Relaxed point defects in CdIn4As4S (R3m)

Each is one defect in a periodic cell, named by the atoms that it adds and removes. Nearby atoms may have rearranged, and its site needn't be the most stable one. Unless it was free, the lattice is the bulk crystal's, which may come from another functional.

One interstitial O atom (As28Cd7In28OS7, charge -2), loosely relaxed in r2SCAN+rVV10:
71
Lattice="-8.5509 -7.4053 0 2.1377 -11.1079 0 0 -2.4684 17.4208" pbc="T T T"
Cd -6.357 -18.463 0.034
Cd -6.332 -11.145 0.047
Cd -2.141 -11.018 0.041
Cd -4.351 -7.466 0.048
Cd -4.337 -14.794 0.053
Cd 0.019 -7.484 0.054
Cd -2.132 -3.697 0.269
S 0.016 -12.146 0.814
S -4.442 -5.033 0.82
S 0.165 -5.045 0.815
S -6.409 -16.05 0.969
S -4.214 -12.341 0.962
S -6.442 -8.692 0.965
S -2.17 -8.597 0.966
O -2.138 -3.691 2.501
In 0.009 -12.718 3.266
In -3.95 -4.729 3.27
In -0.327 -4.745 3.271
In -6.425 -16.057 3.515
In -4.436 -12.38 3.489
In -2.055 -8.761 3.497
In -6.358 -8.473 3.49
As -4.105 -17.101 4.22
As -6.643 -13.545 4.22
As 0.061 -10.111 4.215
As -4.288 -9.889 4.28
As -2.253 -13.496 4.371
As -2.143 -6.317 4.352
As 0.141 -2.394 4.358
In -4.262 -17.259 6.845
In -0.002 -9.892 6.841
In -6.445 -13.569 6.851
In -4.292 -9.87 6.922
In -2.18 -13.553 6.974
In -2.143 -6.199 6.954
In 0.014 -2.443 6.962
As -6.393 -18.483 7.812
As -4.311 -14.818 7.819
As -6.412 -11.132 7.837
As -2.13 -11.081 7.835
As -4.295 -7.411 7.835
As 0.011 -7.439 7.814
As -2.142 -3.708 7.798
In -6.409 -18.489 10.448
In -2.144 -3.71 10.438
In -4.285 -14.82 10.455
In -6.424 -11.117 10.473
In -2.129 -11.068 10.471
In -4.283 -7.403 10.469
In -0.001 -7.413 10.452
As -4.258 -12.347 11.313
As 0.012 -12.349 11.32
As -6.414 -8.646 11.341
As -2.132 -16.05 11.371
As -6.414 -16.043 11.369
As -2.134 -8.621 11.394
As -0.009 -4.954 11.366
In -4.273 -12.335 13.947
In -2.115 -16.05 14.038
In -6.426 -16.032 14.015
In 0.002 -12.344 13.972
In -6.404 -8.628 13.989
In -0.032 -4.949 14.033
In -2.139 -8.594 14.06
As 0.02 -2.466 14.849
As -4.279 -17.274 14.866
As -6.393 -13.562 14.86
As -2.142 -13.567 14.853
As -4.268 -9.893 14.861
As 0.001 -9.897 14.868
As -2.133 -6.165 15.029

One interstitial O atom (As28Cd7In28OS7), loosely relaxed in r2SCAN+rVV10:
71
Lattice="-8.5509 -7.4053 0 2.1377 -11.1079 0 0 -2.4684 17.4208" pbc="T T T"
Cd -4.251 -14.822 0.007
Cd -2.117 -11.113 0.011
Cd -8.531 -7.418 0.007
Cd -4.259 -7.385 0.002
Cd 0.019 -7.41 0.003
Cd -2.145 -3.717 0.007
S 0.064 -4.907 0.798
S -6.399 -16.051 0.888
S 0.02 -12.355 0.894
S -4.247 -12.349 0.902
S -6.385 -8.63 0.901
S -2.125 -8.64 0.88
S -4.269 -4.94 0.936
In 0.108 -4.866 3.28
In -6.384 -16.025 3.389
In -4.242 -12.31 3.408
In 0.029 -12.335 3.397
In -6.392 -8.602 3.407
In -2.109 -8.604 3.386
In -4.243 -4.945 3.462
As -1.994 -6.109 4.108
As 0.02 -9.864 4.231
As -6.377 -13.562 4.252
As -2.105 -13.574 4.252
As -4.242 -9.843 4.26
As -6.402 -6.16 4.292
As 0.041 -2.453 4.259
O -3.852 -6.489 6.739
In -1.854 -5.957 6.716
In -4.53 -17.274 6.925
In -6.446 -13.618 6.904
In -2.15 -13.624 6.886
In -4.37 -9.989 6.898
In -0.171 -9.886 6.859
In -0.018 -2.415 6.912
As -6.623 -18.501 7.807
As -4.291 -14.827 7.783
As -6.504 -11.17 7.798
As -2.224 -11.168 7.786
As -0.035 -7.447 7.796
As -2.121 -3.638 7.811
As -4.705 -7.591 7.856
In -6.454 -18.508 10.446
In -4.297 -14.794 10.428
In -6.437 -11.101 10.444
In -2.155 -11.099 10.43
In -4.275 -7.371 10.462
In -0.018 -7.394 10.452
In -2.139 -3.684 10.453
As -6.419 -16.043 11.305
As -2.143 -16.021 11.308
As -4.283 -12.335 11.305
As -0.021 -12.339 11.337
As -6.426 -8.634 11.293
As -2.143 -8.642 11.313
As -0.009 -4.939 11.325
In -4.269 -12.315 13.95
In -6.427 -8.624 13.944
In -6.407 -16.027 13.959
In -2.139 -16.025 13.957
In -0.008 -12.326 13.98
In -2.138 -8.625 13.962
In -0.007 -4.924 13.974
As -4.265 -17.275 14.83
As -6.394 -13.563 14.807
As -2.138 -13.569 14.838
As -4.277 -9.858 14.826
As 0.01 -9.862 14.829
As -2.139 -6.167 14.832
As 0.004 -2.464 14.834
Cd -6.337 -13.548 17.393

One interstitial F atom (As28Cd7FIn28S7, atomic moments summing to 0.6 μB), relaxed in r2SCAN+rVV10:
71
Lattice="-8.5509 -7.4053 0 2.1377 -11.1079 0 0 -2.4684 17.4208" pbc="T T T"
Cd -4.306 -14.785 0.049
Cd -2.266 -11.086 0.033
Cd -6.603 -10.984 -0.002
Cd 0.015 -7.464 0.035
Cd -4.253 -7.285 0.035
Cd -0.022 -0.157 0.003
S -6.409 -16.104 0.886
S -4.389 -12.314 0.887
S -0.136 -12.251 0.949
S -6.326 -8.551 0.947
S -2.168 -8.619 0.896
S -0.028 -5.039 0.938
S -4.247 -4.839 0.883
In -6.451 -16.023 3.377
In -4.325 -12.321 3.38
In -0.071 -12.301 3.427
In -6.439 -8.598 3.426
In -2.186 -8.616 3.4
In -4.316 -4.905 3.373
In -0.045 -4.94 3.416
As -0.043 -2.454 4.223
As -4.306 -17.245 4.269
As -6.442 -13.569 4.263
As -2.191 -13.566 4.27
As -4.309 -9.87 4.266
As -0.033 -9.838 4.268
As -2.191 -6.159 4.264
In -4.324 -17.254 6.903
In -6.46 -13.558 6.897
In -2.184 -13.574 6.905
In -4.322 -9.864 6.902
In -0.037 -9.839 6.905
In -2.185 -6.157 6.901
In -0.049 -2.462 6.867
As -6.454 -18.516 7.762
As -4.323 -14.797 7.786
As -6.461 -11.098 7.783
As -2.169 -11.1 7.753
As -4.318 -7.396 7.772
As -0.039 -7.383 7.797
As -2.171 -3.698 7.789
In -6.449 -18.507 10.4
In -4.314 -14.79 10.42
In -6.496 -11.121 10.429
In -2.165 -11.094 10.38
In -4.305 -7.392 10.407
In -0.032 -7.329 10.441
In -2.129 -3.721 10.436
As -6.453 -16.039 11.279
As -2.171 -16.028 11.285
As -4.305 -12.312 11.278
As -0.038 -12.338 11.277
As -6.44 -8.632 11.279
As -2.156 -8.631 11.273
As -0.034 -4.92 11.46
In -6.433 -16.057 13.912
In -2.178 -16.025 13.92
In -4.249 -12.337 13.912
In -0.009 -12.3 13.91
In -6.403 -8.608 13.912
In -2.171 -8.643 13.907
In 0.001 -4.92 14.22
As -4.301 -17.257 14.85
As -6.343 -13.604 14.815
As -2.122 -13.554 14.842
As -4.297 -9.869 14.842
As -0.031 -9.84 14.842
As -2.235 -6.197 14.806
As -0.006 -2.355 14.818
F -0.027 -4.906 16.7
Cd -1.998 -6.037 17.408

One interstitial F atom (As64Cd16FIn64S16, charge -1), relaxed in r2SCAN+rVV10:
161
Lattice="-17.1018 0 0 -8.5509 -14.8106 0 -8.5509 4.9369 17.4208" pbc="T T T"
Cd -10.687 -11.106 0.01
Cd -12.824 -7.406 0.009
Cd -8.549 -7.406 0.005
Cd -4.297 -7.365 0
Cd -19.234 -3.701 0.012
Cd -14.956 -3.703 0.009
Cd -10.684 -3.704 0.003
Cd -6.411 -3.705 0.011
Cd -17.099 -0.001 0.017
Cd -12.845 -0.035 -0.001
Cd -8.527 -0.038 0.002
Cd -4.272 -0.002 0.014
Cd -19.238 -11.101 0.123
S -21.472 -12.397 0.83
S -17.005 -12.399 0.829
S -19.237 -8.524 0.827
S -12.803 -12.349 0.909
S -8.572 -12.348 0.91
S -14.958 -8.638 0.905
S -10.686 -8.638 0.903
S -6.417 -8.638 0.905
S -17.089 -4.914 0.91
S -12.819 -4.94 0.903
S -8.549 -4.94 0.904
S -4.277 -4.913 0.912
S -14.976 -1.252 0.911
S -6.394 -1.253 0.912
S -10.687 -1.242 0.904
S -2.135 -1.235 0.913
F -19.239 -11.1 2.491
In -21.218 -12.249 3.314
In -17.258 -12.249 3.313
In -19.238 -8.827 3.31
In -25.62 -12.363 3.42
In -12.855 -12.363 3.42
In -23.539 -8.623 3.416
In -14.936 -8.622 3.416
In -10.687 -8.643 3.411
In -21.331 -4.955 3.424
In -17.129 -4.952 3.42
In -12.826 -4.931 3.411
In -8.54 -4.932 3.412
In -10.686 -1.262 3.415
In -19.237 -1.232 3.423
In -14.966 -1.195 3.421
In -6.404 -1.194 3.423
As -23.427 -13.526 4.214
As -15.049 -13.522 4.214
As -19.227 -6.279 4.217
As -10.686 -13.567 4.259
As -12.814 -9.883 4.264
As -8.559 -9.882 4.266
As -21.434 -9.84 4.313
As -17.041 -9.84 4.31
As -14.962 -6.156 4.267
As -10.684 -6.169 4.26
As -6.403 -6.155 4.266
As -17.093 -2.473 4.258
As -12.838 -2.469 4.265
As -8.534 -2.469 4.264
As -4.278 -2.474 4.258
As -10.687 1.17 4.31
In -25.649 -9.873 6.913
In -21.391 -9.862 6.939
In -17.085 -9.862 6.937
In -12.827 -9.873 6.911
In -23.508 -6.169 6.915
In -19.235 -6.178 6.854
In -14.962 -6.169 6.915
In -10.686 -6.17 6.909
In -21.374 -2.464 6.902
In -17.103 -2.464 6.902
In -12.826 -2.462 6.912
In -8.55 -2.462 6.912
In -19.239 1.236 6.903
In -14.956 1.242 6.851
In -10.689 1.219 6.936
In -6.422 1.242 6.851
As -27.789 -11.106 7.788
As -23.521 -11.119 7.796
As -19.238 -11.106 7.783
As -14.955 -11.118 7.794
As -25.649 -7.403 7.79
As -21.366 -7.39 7.801
As -17.104 -7.39 7.799
As -12.823 -7.404 7.793
As -23.512 -3.698 7.789
As -19.239 -3.713 7.764
As -14.965 -3.698 7.788
As -10.688 -3.701 7.786
As -21.389 0.01 7.764
As -17.09 0.01 7.765
As -12.841 0.003 7.797
As -8.537 0.003 7.798
In -27.789 -11.1 10.435
In -23.517 -11.111 10.439
In -19.238 -11.107 10.428
In -14.959 -11.108 10.436
In -25.652 -7.402 10.439
In -21.372 -7.398 10.444
In -17.102 -7.397 10.442
In -12.823 -7.402 10.442
In -23.519 -3.705 10.437
In -19.236 -3.7 10.408
In -14.954 -3.703 10.436
In -10.686 -3.701 10.434
In -21.379 0.002 10.408
In -17.099 0.002 10.408
In -12.831 0.001 10.439
In -8.546 0.002 10.44
As -27.788 -8.635 11.326
As -23.512 -8.639 11.312
As -19.236 -8.64 11.317
As -14.963 -8.638 11.313
As -25.656 -4.937 11.326
As -21.37 -4.926 11.305
As -17.102 -4.927 11.303
As -12.818 -4.935 11.325
As -23.508 -1.233 11.306
As -19.239 -1.231 11.289
As -14.971 -1.232 11.305
As -10.688 -1.231 11.312
As -21.372 2.464 11.302
As -17.104 2.463 11.304
As -12.823 2.47 11.316
As -8.549 2.472 11.314
In -21.371 -4.929 13.949
In -17.104 -4.93 13.948
In -23.506 -1.231 13.949
In -19.238 -1.234 13.941
In -14.966 -1.231 13.949
In -21.372 2.466 13.947
In -17.1 2.465 13.949
In -27.786 -8.617 13.98
In -23.515 -8.639 13.962
In -19.236 -8.638 13.964
In -14.959 -8.639 13.963
In -25.667 -4.946 13.981
In -12.808 -4.943 13.98
In -10.686 -1.236 13.962
In -12.823 2.47 13.965
In -8.546 2.472 13.962
As -29.922 -9.882 14.822
As -25.652 -9.883 14.826
As -21.374 -9.872 14.838
As -17.098 -9.872 14.84
As -23.503 -6.165 14.822
As -19.237 -6.166 14.833
As -14.97 -6.164 14.819
As -25.639 -2.464 14.821
As -21.371 -2.464 14.833
As -17.102 -2.464 14.829
As -12.833 -2.463 14.825
As -23.509 1.235 14.832
As -19.236 1.23 14.827
As -14.963 1.234 14.833
As -10.683 1.234 14.836
As -27.79 -6.168 14.911
Cd -23.472 -6.172 17.419
Cd -15.005 -6.171 17.417
Cd -25.628 -2.428 17.417

One interstitial Al atom (AlAs28Cd7In28S7, charge +3), loosely relaxed in r2SCAN+rVV10:
71
Lattice="-8.5509 -7.4053 0 2.1377 -11.1079 0 0 -2.4684 17.4208" pbc="T T T"
Cd -4.26 -14.787 0.035
Cd -6.451 -11.112 0.038
Cd -2.345 -10.999 0.048
Cd 0.014 -7.439 0.039
Cd -4.28 -7.407 0.07
Cd -8.361 -7.303 0.068
Cd -2.139 -3.939 0.068
S -0.001 -12.354 0.655
S -6.39 -16.017 0.894
S -4.321 -12.346 0.899
S -6.384 -8.666 0.905
S -2.137 -8.611 0.897
S -4.31 -4.956 0.907
S 0.019 -4.983 0.903
In -6.404 -16.03 3.416
In -4.299 -12.325 3.419
In -0.008 -12.335 3.437
In -6.416 -8.622 3.43
In -2.164 -8.63 3.42
In -0.016 -4.951 3.426
In -4.278 -4.94 3.432
As -6.415 -13.579 4.247
As -2.144 -13.573 4.216
As -4.282 -9.876 4.249
As 0 -9.868 4.198
As 0 -2.479 4.212
As -6.413 -6.168 4.253
As -2.143 -6.18 4.264
In -4.284 -17.269 6.897
In -6.421 -13.57 6.889
In -2.134 -13.555 6.885
In -4.285 -9.868 6.891
In -0.006 -9.876 6.863
In -2.156 -6.17 6.911
In -0.012 -2.463 6.88
As -6.415 -18.517 7.736
As -4.267 -14.802 7.734
As -6.415 -11.111 7.744
As -0.001 -7.418 7.729
As -2.138 -3.703 7.75
As -2.136 -11.096 7.751
As -4.289 -7.416 7.763
In -6.422 -18.494 10.362
In -4.284 -14.798 10.361
In -6.395 -11.121 10.373
In -2.141 -11.065 10.384
In -4.321 -7.424 10.388
In 0.005 -7.415 10.353
In -2.144 -3.696 10.381
As -2.143 -16.057 11.216
As -6.406 -16.042 11.249
As -0.001 -12.335 11.225
As 0.008 -4.949 11.211
As -4.239 -12.348 11.276
As -6.452 -8.672 11.279
As -2.143 -8.6 11.278
In -2.275 -16.125 13.803
In -0.01 -12.181 13.816
In 0.146 -5.013 13.8
In -6.41 -16.032 13.861
In -4.328 -12.272 13.89
In -2.15 -8.71 13.885
In -6.354 -8.613 13.888
As -2.054 -13.64 14.825
As -2.122 -6.057 14.845
As -0.09 -2.534 14.839
As -4.336 -17.312 14.86
As -6.341 -13.612 14.86
As -4.271 -9.863 14.887
As 0.016 -9.801 14.863
Al 0.006 -14.818 15.721

One interstitial Al atom (AlAs28Cd7In28S7, charge +1), loosely relaxed in r2SCAN+rVV10:
71
Lattice="-8.5509 -7.4053 0 2.1377 -11.1079 0 0 -2.4684 17.4208" pbc="T T T"
Cd -4.261 -7.396 0.032
Cd -6.378 -11.105 0.137
Cd -4.325 -14.832 0.163
Cd -0.008 -7.365 0.158
S -4.233 -12.358 0.933
S -0.005 -12.333 0.926
S -2.144 -8.677 0.89
S -6.408 -8.608 0.894
S -4.264 -4.926 0.89
S -0.007 -4.872 0.925
S -6.47 -16.091 0.957
In -4.288 -12.333 3.442
In -0.012 -12.323 3.435
In -2.16 -8.67 3.404
In -6.405 -8.61 3.407
In -4.283 -4.929 3.409
In -0.01 -4.909 3.442
In -6.442 -16.055 3.468
As -2.141 -6.199 4.219
As 0.017 -2.441 4.248
As -6.423 -13.581 4.285
As -2.146 -13.578 4.253
As -4.289 -9.877 4.306
As -0.021 -9.879 4.317
As -6.41 -6.164 4.292
In -4.282 -17.27 6.946
In -6.419 -13.576 6.941
In -2.181 -13.558 6.883
In -2.147 -6.216 6.856
In 0.039 -2.424 6.878
In -4.288 -9.868 6.971
In -0.012 -9.871 6.963
As -2.129 -3.707 7.578
As -6.415 -18.512 7.835
As -4.27 -14.814 7.834
As -6.427 -11.119 7.826
As -2.137 -11.124 7.823
As -4.273 -7.395 7.824
As -0.005 -7.398 7.816
In -2.139 -3.705 10.182
In -6.454 -18.537 10.488
In -4.237 -14.827 10.487
In -6.46 -11.098 10.474
In -2.115 -11.145 10.465
In -4.247 -7.353 10.475
In -0.005 -7.347 10.463
As -6.417 -16.047 11.319
As -4.286 -12.343 11.306
As -2.117 -8.657 11.298
As -6.396 -8.622 11.311
As -2.051 -16.004 11.441
As 0.002 -12.434 11.434
As -0.072 -4.897 11.425
Al -0.018 -14.85 13.267
In -6.427 -16.01 13.943
In -4.067 -12.282 13.919
In -6.492 -8.822 13.929
In -2.244 -8.492 13.909
In -2.549 -16.274 14.137
In 0.044 -11.944 14.112
In 0.343 -5.202 14.115
As -1.977 -13.661 14.758
As -2.19 -6.014 14.775
As -0.125 -2.62 14.788
As -4.258 -9.854 14.853
As -4.61 -17.544 15.001
As -6.018 -13.648 14.979
As -0.071 -9.534 14.988
Cd -2.12 -13.602 17.385
Cd -2.147 -6.12 17.409
Cd -0.026 -2.491 17.417

One interstitial Al atom (AlAs28Cd7In28S7, charge -1), loosely relaxed in r2SCAN+rVV10:
71
Lattice="-8.5509 -7.4053 0 2.1377 -11.1079 0 0 -2.4684 17.4208" pbc="T T T"
Cd -4.257 -7.535 0.045
Cd -4.209 -14.772 0.082
Cd -2.522 -11.158 0.125
Cd -6.658 -11.093 0.064
Cd 0.019 -7.504 0.094
Cd -2.379 -4.083 0.115
Al -6.284 -18.433 0.239
S -6.314 -16.148 0.892
S -6.502 -8.565 0.89
S -4.611 -12.359 1.022
S -2.122 -8.719 0.979
S -0.116 -5.025 0.983
S -4.475 -5.196 1.06
S -1.198 -13.074 1.344
In 0.769 -11.864 2.444
In -6.483 -16.079 3.512
In -4.179 -12.432 3.549
In -6.449 -8.662 3.507
In -2.119 -8.625 3.529
In 0 -4.9 3.523
In -4.317 -4.769 3.585
As -0.125 -2.407 4.243
As -6.403 -13.593 4.307
As -1.865 -13.393 4.271
As -0.032 -10.003 4.277
As -4.276 -9.902 4.283
As -6.413 -6.166 4.324
As -2.162 -6.142 4.31
In -2.159 -13.544 6.87
In -0.016 -9.853 6.935
In -4.237 -9.837 6.941
In -2.092 -6.102 6.948
In -0.015 -2.42 6.903
In -4.279 -17.241 6.959
In -6.401 -13.564 6.953
As -6.404 -18.484 7.845
As -6.398 -11.074 7.791
As -4.231 -7.358 7.793
As -2.13 -3.646 7.847
As -4.252 -14.785 7.857
As -2.117 -11.099 7.886
As 0.024 -7.382 7.857
In -6.313 -11.051 10.433
In -4.156 -7.338 10.419
In -6.329 -18.454 10.481
In -4.184 -14.764 10.483
In -2.023 -11.05 10.52
In 0.102 -7.315 10.504
In -2.027 -3.626 10.468
As -2.015 -15.994 11.343
As -6.279 -8.574 11.286
As -6.314 -15.995 11.386
As -4.171 -12.296 11.362
As 0.125 -12.303 11.444
As -2.024 -8.571 11.375
As 0.112 -4.845 11.413
In -6.157 -8.525 13.907
In -6.229 -15.977 14.028
In -1.995 -15.971 13.975
In -4.144 -12.247 14.005
In -1.929 -8.578 14.01
In 0.25 -12.279 14.104
In 0.214 -4.767 14.069
As -4.079 -17.203 14.902
As -6.258 -13.514 14.92
As -1.975 -13.508 14.932
As -4.065 -9.786 14.884
As 0.194 -9.807 14.931
As -1.958 -6.078 14.939
As -8.179 -9.688 15.067
Cd 0.172 -14.756 16.571

One interstitial Al atom (AlAs28Cd7In28S7, atomic moments summing to 0.5 μB), loosely relaxed in r2SCAN+rVV10:
71
Lattice="-8.5509 -7.4053 0 2.1377 -11.1079 0 0 -2.4684 17.4208" pbc="T T T"
Cd -4.185 -14.752 0.086
Cd -6.632 -11.09 0.069
Cd -2.556 -11.106 0.106
Cd -4.22 -7.514 0.062
Cd 0.044 -7.499 0.094
Cd -2.343 -4.117 0.103
Al -8.351 -7.292 0.351
S -6.282 -16.119 0.923
S -6.454 -8.555 0.913
S -4.59 -12.345 1.028
S -2.095 -8.701 0.973
S -0.089 -5.021 0.981
S -4.451 -5.172 1.055
S -1.146 -13.028 1.272
In 0.763 -11.884 2.463
In -6.438 -16.024 3.54
In -6.387 -8.652 3.528
In -2.093 -8.616 3.519
In 0.004 -4.891 3.518
In -4.151 -12.418 3.553
In -4.288 -4.77 3.586
As -1.835 -13.39 4.25
As 0.015 -9.982 4.236
As -0.079 -2.387 4.22
As -6.385 -13.548 4.319
As -4.229 -9.898 4.3
As -6.385 -6.154 4.33
As -2.142 -6.145 4.324
In -2.141 -13.55 6.852
In 0.008 -9.889 6.914
In -0.017 -2.416 6.897
In -4.263 -17.244 6.965
In -6.401 -13.564 6.963
In -4.233 -9.846 6.956
In -2.098 -6.128 6.966
As -6.387 -18.491 7.845
As -4.24 -14.782 7.836
As -6.404 -11.075 7.791
As -4.238 -7.379 7.825
As 0.028 -7.413 7.834
As -2.123 -3.66 7.834
As -2.104 -11.111 7.868
In -6.333 -11.052 10.436
In -6.341 -18.46 10.484
In -4.191 -14.761 10.462
In -2.026 -11.055 10.505
In -4.196 -7.362 10.456
In 0.089 -7.332 10.484
In -2.042 -3.638 10.46
As -2.035 -16.001 11.329
As -4.18 -12.296 11.345
As -6.321 -8.596 11.347
As -6.321 -15.994 11.365
As 0.114 -12.314 11.437
As -2.039 -8.58 11.366
As 0.094 -4.861 11.398
In -6.263 -15.964 14
In -2.04 -15.991 13.95
In -4.171 -12.237 13.981
In -1.979 -8.593 13.994
In -6.234 -8.545 13.98
In 0.193 -4.818 14.049
In 0.184 -12.247 14.088
As -4.132 -17.206 14.909
As -6.263 -13.514 14.922
As -2.008 -13.523 14.917
As -4.112 -9.798 14.899
As 0.163 -9.786 14.932
As -1.996 -6.084 14.925
As -8.314 -9.755 15.168
Cd 0.133 -14.763 16.513

One interstitial Al atom (AlAs64Cd16In64S16, charge +2, atomic moments summing to 0.5 μB), loosely relaxed in r2SCAN+rVV10:
161
Lattice="-17.1018 0 0 -8.5509 -14.8106 0 -8.5509 4.9369 17.4208" pbc="T T T"
Cd -21.339 -14.804 0.015
Cd -23.486 -11.088 0.015
Cd -19.239 -11.113 0.008
Cd -14.99 -11.089 0.018
Cd -10.687 -11.091 0.029
Cd -21.386 -7.449 0.018
Cd -17.092 -7.449 0.019
Cd -12.821 -7.408 0.018
Cd -8.553 -7.408 0.018
Cd -14.944 -3.72 0.03
Cd -10.687 -3.711 0.019
Cd -6.43 -3.719 0.029
Cd -8.585 0.006 0.017
Cd -25.457 -14.705 0.073
Cd -13.02 -14.704 0.068
Cd -19.239 -3.937 0.071
S -2.134 -1.243 0.734
S -21.372 -12.346 0.901
S -17.105 -12.346 0.901
S -12.837 -12.305 0.917
S -8.537 -12.304 0.918
S -19.239 -8.651 0.901
S -14.954 -8.641 0.912
S -10.688 -8.64 0.914
S -6.422 -8.642 0.912
S -17.069 -4.978 0.918
S -4.307 -4.977 0.919
S -12.82 -4.946 0.914
S -8.555 -4.946 0.913
S -14.917 -1.253 0.918
S -6.457 -1.252 0.918
S -10.688 -1.25 0.912
In -25.647 -12.336 3.438
In -21.375 -12.345 3.408
In -17.105 -12.345 3.408
In -12.831 -12.336 3.437
In -23.515 -8.645 3.418
In -19.24 -8.647 3.408
In -14.965 -8.646 3.417
In -10.689 -8.636 3.421
In -21.384 -4.953 3.44
In -17.093 -4.952 3.439
In -12.819 -4.946 3.421
In -8.556 -4.945 3.42
In -19.241 -1.243 3.388
In -14.95 -1.241 3.438
In -10.688 -1.238 3.417
In -6.426 -1.239 3.437
As -10.688 -13.588 4.241
As -17.105 -2.47 4.245
As -4.273 -2.472 4.246
As -23.511 -13.579 4.265
As -19.24 -13.579 4.263
As -14.968 -13.578 4.264
As -21.376 -9.879 4.263
As -17.104 -9.879 4.263
As -12.825 -9.87 4.275
As -8.553 -9.87 4.275
As -19.239 -6.179 4.266
As -14.955 -6.181 4.274
As -10.687 -6.175 4.287
As -6.421 -6.18 4.274
As -12.818 -2.479 4.274
As -8.558 -2.478 4.274
In -25.658 -9.871 6.92
In -21.379 -9.876 6.909
In -17.101 -9.876 6.909
In -12.821 -9.871 6.92
In -23.524 -6.174 6.92
In -19.239 -6.173 6.912
In -14.955 -6.174 6.92
In -10.688 -6.175 6.938
In -21.375 -2.472 6.901
In -17.104 -2.471 6.9
In -12.823 -2.481 6.92
In -8.554 -2.48 6.92
In -19.239 1.226 6.897
In -14.966 1.23 6.912
In -10.689 1.229 6.909
In -6.411 1.23 6.911
As -27.791 -11.117 7.781
As -23.517 -11.11 7.778
As -19.24 -11.111 7.783
As -14.963 -11.111 7.776
As -25.652 -7.41 7.805
As -21.38 -7.407 7.778
As -17.1 -7.407 7.778
As -12.827 -7.409 7.804
As -23.512 -3.705 7.782
As -19.239 -3.703 7.775
As -14.968 -3.704 7.782
As -10.689 -3.705 7.805
As -21.374 -0.006 7.774
As -17.105 -0.005 7.775
As -12.827 -0.007 7.777
As -8.55 -0.005 7.776
In -27.79 -11.114 10.422
In -23.542 -11.107 10.413
In -19.237 -11.112 10.421
In -14.936 -11.108 10.411
In -25.657 -7.408 10.448
In -21.393 -7.389 10.413
In -17.083 -7.389 10.413
In -12.82 -7.407 10.446
In -23.515 -3.709 10.423
In -19.238 -3.701 10.42
In -14.962 -3.708 10.424
In -10.688 -3.711 10.448
In -21.37 -0.008 10.42
In -17.105 -0.008 10.42
In -12.835 -0.03 10.413
In -8.539 -0.03 10.411
As -12.836 2.459 11.249
As -27.79 -8.651 11.316
As -23.506 -8.647 11.31
As -19.239 -8.632 11.255
As -14.969 -8.648 11.308
As -25.649 -4.939 11.317
As -21.375 -4.933 11.303
As -17.102 -4.934 11.304
As -12.828 -4.939 11.317
As -23.506 -1.242 11.302
As -19.238 -1.238 11.305
As -14.969 -1.242 11.304
As -10.686 -1.228 11.312
As -21.37 2.458 11.303
As -17.106 2.459 11.304
As -8.539 2.458 11.251
In -23.581 -8.607 13.94
In -14.896 -8.607 13.937
In -19.238 -8.501 13.86
In -21.389 -4.919 13.941
In -17.088 -4.919 13.942
In -23.5 -1.263 13.94
In -14.976 -1.262 13.942
In -10.688 -1.317 13.942
In -19.238 -1.237 13.947
In -12.955 2.389 13.853
In -8.421 2.389 13.856
In -21.349 2.464 13.941
In -17.126 2.465 13.941
In -27.79 -8.639 13.952
In -25.659 -4.946 13.953
In -12.82 -4.946 13.953
As -29.922 -9.889 14.843
As -25.657 -9.889 14.845
As -21.322 -9.917 14.848
As -27.79 -6.176 14.833
As -23.505 -6.163 14.847
As -14.97 -6.165 14.843
As -25.638 -2.472 14.846
As -21.368 -2.469 14.842
As -17.108 -2.468 14.843
As -12.838 -2.472 14.845
As -19.237 1.223 14.843
As -10.691 1.294 14.847
As -17.157 -9.915 14.854
As -19.239 -6.119 14.855
As -23.461 1.198 14.856
As -15.015 1.199 14.855
Al -10.683 3.692 15.735

One interstitial N atom (As28Cd7In28NS7, charge -3), loosely relaxed in r2SCAN+rVV10:
71
Lattice="-8.5509 -7.4053 0 2.1377 -11.1079 0 0 -2.4684 17.4208" pbc="T T T"
Cd -8.456 -7.332 0.044
Cd -4.369 -14.769 0.063
Cd -6.286 -11.168 0.053
Cd -2.144 -10.97 0.052
Cd -4.388 -7.497 0.059
Cd 0.013 -7.527 0.068
Cd -2.13 -3.692 0.266
S 0.027 -12.022 0.772
S -4.546 -5.086 0.776
S 0.26 -5.11 0.768
S -6.407 -16.046 0.99
S -4.179 -12.335 0.99
S -6.455 -8.724 0.99
S -2.193 -8.57 0.996
N -2.139 -3.687 2.429
In 0.018 -12.77 3.202
In -3.903 -4.694 3.202
In -0.384 -4.721 3.205
In -6.42 -16.068 3.541
In -4.47 -12.4 3.53
In -2.031 -8.793 3.541
In -6.343 -8.444 3.525
As -4.064 -17.061 4.211
As -6.703 -13.546 4.215
As 0.084 -10.171 4.213
As -4.289 -9.898 4.282
As -2.274 -13.478 4.387
As -2.155 -6.351 4.362
As 0.172 -2.381 4.365
In -4.254 -17.254 6.831
In -6.456 -13.571 6.841
In 0.008 -9.9 6.832
In -4.292 -9.869 6.918
In -2.14 -6.212 6.942
In 0.026 -2.433 6.947
In -2.191 -13.549 6.969
As -6.382 -18.478 7.824
As -4.32 -14.818 7.828
As -6.412 -11.135 7.845
As -2.126 -11.074 7.842
As -4.296 -7.41 7.847
As 0.011 -7.447 7.827
As -2.138 -3.709 7.787
In -2.144 -3.711 10.419
In -6.406 -18.484 10.453
In -4.287 -14.826 10.455
In -6.425 -11.116 10.473
In -2.122 -11.055 10.468
In -4.282 -7.4 10.473
In -0.002 -7.408 10.457
As 0.013 -12.352 11.318
As -4.253 -12.345 11.298
As -6.411 -8.645 11.348
As -6.419 -16.039 11.379
As -2.13 -16.046 11.379
As -2.133 -8.616 11.415
As -0.012 -4.947 11.375
In -4.272 -12.337 13.923
In -6.44 -16.026 14.023
In -2.124 -16.047 14.05
In 0.002 -12.355 13.969
In -6.398 -8.623 13.993
In -0.034 -4.945 14.047
In -2.143 -8.599 14.085
As -4.294 -17.267 14.867
As -6.387 -13.553 14.86
As -2.151 -13.561 14.855
As -4.273 -9.908 14.864
As -0.003 -9.912 14.872
As 0.029 -2.459 14.852
As -2.139 -6.162 15.045
